Relaxed structures: I4/mmm Bi2O2Se(112) on Cm ScAl3N4(010) [wurtzite (11-20)]

3 cells of Bi2O2Se(112) on 2 of ScAl3N4(010), with [1-10] along [001]; the film is strained by +1.8% and +0.6% in the plane and −0.7% along its normal. The learned potential PET-MAD placed the film on the substrate, for up to three pairs of terminations. DFT then relaxed up to 6 Å on each side of the interface, with the rest of the substrate held and the rest of the film rigid, and the same atoms of each slab alone.

The strained slab of I4/mmm Bi2O2Se(112) alone (54 Bi, 54 O and 27 Se atoms), relaxed in r2SCAN+rVV10:
135
Lattice="5.592 0 0 0.0007 20.2223 0 0 0 33.6" pbc="T T F"
Bi 3.058 3.177 6.604
Bi 3.058 9.917 6.604
Bi 3.057 16.659 6.604
O 1.74 4.879 6.931
O 4.375 4.879 6.93
O 1.74 11.619 6.931
O 4.374 11.619 6.931
O 1.739 18.36 6.93
O 4.374 18.36 6.93
Se 0.259 1.76 6.958
Se 0.259 8.501 6.958
Se 0.259 15.242 6.958
Bi 3.057 6.528 7.579
Bi 3.057 13.269 7.579
Bi 3.057 20.01 7.579
Bi 0.262 4.384 8.488
Bi 0.261 11.125 8.488
Bi 0.261 17.866 8.488
Se 3.054 2.765 9.303
O 1.691 6.185 9.314
O 4.421 6.184 9.315
Se 3.054 9.506 9.302
O 1.69 12.926 9.314
O 4.421 12.925 9.314
Se 3.055 16.247 9.302
O 1.691 19.667 9.314
O 4.421 19.666 9.314
Bi 0.26 1.093 9.957
Bi 0.26 7.834 9.957
Bi 0.26 14.575 9.957
Bi 3.056 5.639 11.135
Bi 3.056 12.38 11.135
Bi 3.056 19.12 11.135
O 1.659 0.551 11.821
O 4.449 0.551 11.821
Se 0.255 3.916 11.827
O 1.659 7.292 11.821
O 4.449 7.292 11.821
Se 0.256 10.657 11.827
O 1.659 14.033 11.821
O 4.449 14.033 11.821
Se 0.256 17.397 11.827
Bi 3.057 2.269 12.54
Bi 3.057 9.01 12.54
Bi 3.057 15.75 12.54
Bi 0.259 6.714 13.579
Bi 0.26 13.455 13.579
Bi 0.26 20.196 13.579
O 1.653 1.684 14.308
O 4.455 1.684 14.308
Se 3.052 5.048 14.314
O 1.653 8.425 14.308
O 4.455 8.425 14.308
Se 3.052 11.789 14.314
O 1.653 15.165 14.308
O 4.455 15.165 14.308
Se 3.052 18.53 14.314
Bi 0.261 3.401 15.027
Bi 0.261 10.142 15.027
Bi 0.261 16.883 15.027
Bi 3.055 1.106 16.065
Bi 3.055 7.847 16.065
Bi 3.056 14.588 16.065
O 1.659 2.817 16.795
O 4.449 2.817 16.795
Se 0.255 6.181 16.801
O 1.659 9.557 16.795
O 4.449 9.557 16.795
Se 0.256 12.922 16.801
O 1.659 16.298 16.795
O 4.449 16.298 16.795
Se 0.256 19.663 16.801
Bi 3.057 4.534 17.514
Bi 3.057 11.275 17.514
Bi 3.057 18.016 17.514
Bi 0.259 2.239 18.552
Bi 0.259 8.98 18.552
Bi 0.26 15.72 18.552
Se 3.051 0.573 19.288
O 1.653 3.949 19.282
O 4.455 3.949 19.282
Se 3.052 7.314 19.288
O 1.653 10.69 19.282
O 4.455 10.69 19.282
Se 3.052 14.055 19.288
O 1.653 17.431 19.282
O 4.455 17.431 19.282
Bi 0.261 5.667 20.001
Bi 0.261 12.408 20.001
Bi 0.261 19.148 20.001
Bi 3.055 3.372 21.039
Bi 3.055 10.112 21.039
Bi 3.056 16.853 21.039
Se 0.255 1.706 21.775
O 1.659 5.082 21.769
O 4.449 5.082 21.768
Se 0.256 8.446 21.775
O 1.659 11.823 21.769
O 4.449 11.822 21.768
Se 0.256 15.187 21.775
O 1.659 18.563 21.769
O 4.449 18.563 21.768
Bi 3.057 0.059 22.488
Bi 3.057 6.799 22.488
Bi 3.057 13.54 22.488
Bi 0.261 4.552 23.588
Bi 0.261 11.293 23.588
Bi 0.261 18.034 23.588
Se 3.054 2.845 24.273
O 1.688 6.194 24.271
O 4.422 6.195 24.27
Se 3.054 9.586 24.273
O 1.688 12.935 24.271
O 4.423 12.936 24.27
Se 3.054 16.327 24.273
O 1.688 19.676 24.271
O 4.423 19.677 24.27
Bi 0.261 1.265 25.099
Bi 0.262 8.006 25.099
Bi 0.262 14.746 25.099
Bi 3.057 5.846 26.016
Bi 3.057 12.586 26.016
Bi 3.057 19.327 26.016
Se 0.256 3.858 26.624
Se 0.256 10.598 26.624
Se 0.257 17.339 26.624
O 1.736 0.749 26.658
O 4.374 0.751 26.658
O 1.737 7.49 26.658
O 4.374 7.492 26.658
O 1.737 14.23 26.658
O 4.374 14.233 26.658
Bi 3.056 2.463 26.975
Bi 3.056 9.204 26.975
Bi 3.057 15.945 26.975
